Relaxed structures: P63/mmc MoS2(0001) on P42/nmc HfO2(101)

8 cells of MoS2(0001) on 3 of HfO2(101), with [11-20] along [10-1]; the film is strained by −1.3% and −2.8% in the plane and +1.6% along its normal. The learned potential PET-MAD placed the film on the substrate, for up to three pairs of terminations. DFT then relaxed up to 6 Å on each side of the interface, with the rest of the substrate held and the rest of the film rigid, and the same atoms of each slab alone.

The strained slab of P63/mmc MoS2(0001) alone (32 Mo and 64 S atoms), relaxed in r2SCAN+rVV10:
96
Lattice="0 6.265 0 -10.6927 0 0 0 0 35.84" pbc="T T F"
S -6.425 0.557 7.003
S -1.08 0.557 7.003
S -9.098 2.123 7.003
S -3.752 2.124 7.003
S -6.425 3.69 7.003
S -1.079 3.69 7.003
S -9.099 5.256 7.003
S -3.752 5.256 7.003
Mo -9.986 0.556 8.577
Mo -4.64 0.556 8.577
Mo -7.313 2.123 8.577
Mo -1.967 2.122 8.577
Mo -9.986 3.688 8.577
Mo -4.64 3.689 8.577
Mo -7.313 5.255 8.577
Mo -1.967 5.255 8.577
S -6.427 0.559 10.15
S -1.081 0.559 10.15
S -9.101 2.125 10.15
S -3.754 2.125 10.15
S -6.428 3.691 10.15
S -1.081 3.691 10.15
S -9.101 5.257 10.15
S -3.755 5.258 10.15
S -9.975 0.555 13.195
S -4.629 0.555 13.195
S -7.302 2.121 13.195
S -1.956 2.121 13.195
S -9.975 3.688 13.195
S -4.629 3.688 13.195
S -7.302 5.254 13.195
S -1.956 5.254 13.195
Mo -6.417 0.555 14.77
Mo -1.07 0.555 14.77
Mo -9.09 2.121 14.77
Mo -3.744 2.121 14.77
Mo -6.417 3.687 14.77
Mo -1.07 3.687 14.77
Mo -9.09 5.254 14.77
Mo -3.744 5.254 14.77
S -9.976 0.556 16.345
S -4.63 0.556 16.345
S -7.303 2.122 16.345
S -1.957 2.122 16.345
S -9.976 3.688 16.345
S -4.63 3.688 16.345
S -7.303 5.255 16.345
S -1.957 5.255 16.345
S -6.412 0.554 19.492
S -1.066 0.554 19.492
S -9.085 2.12 19.492
S -3.739 2.12 19.492
S -6.412 3.687 19.492
S -1.066 3.687 19.492
S -9.085 5.253 19.492
S -3.739 5.253 19.492
Mo -9.971 0.553 21.066
Mo -4.625 0.553 21.066
Mo -7.298 2.119 21.066
Mo -1.952 2.119 21.066
Mo -9.971 3.685 21.066
Mo -4.625 3.685 21.066
Mo -7.298 5.252 21.066
Mo -1.952 5.252 21.066
S -6.411 0.553 22.64
S -1.065 0.553 22.64
S -9.084 2.119 22.64
S -3.738 2.119 22.64
S -6.411 3.686 22.64
S -1.065 3.686 22.64
S -9.084 5.252 22.64
S -3.738 5.252 22.64
S -9.965 0.553 25.688
S -4.618 0.553 25.688
S -7.292 2.119 25.688
S -1.945 2.119 25.688
S -9.965 3.685 25.688
S -4.618 3.685 25.688
S -7.292 5.252 25.688
S -1.945 5.252 25.688
Mo -6.407 0.551 27.262
Mo -1.06 0.551 27.262
Mo -9.08 2.117 27.262
Mo -3.733 2.117 27.262
Mo -6.407 3.683 27.262
Mo -1.06 3.683 27.262
Mo -9.08 5.25 27.262
Mo -3.733 5.25 27.262
S -9.965 0.553 28.837
S -4.619 0.553 28.837
S -7.292 2.119 28.837
S -1.946 2.119 28.837
S -9.965 3.685 28.837
S -4.619 3.685 28.837
S -7.292 5.251 28.837
S -1.946 5.251 28.837
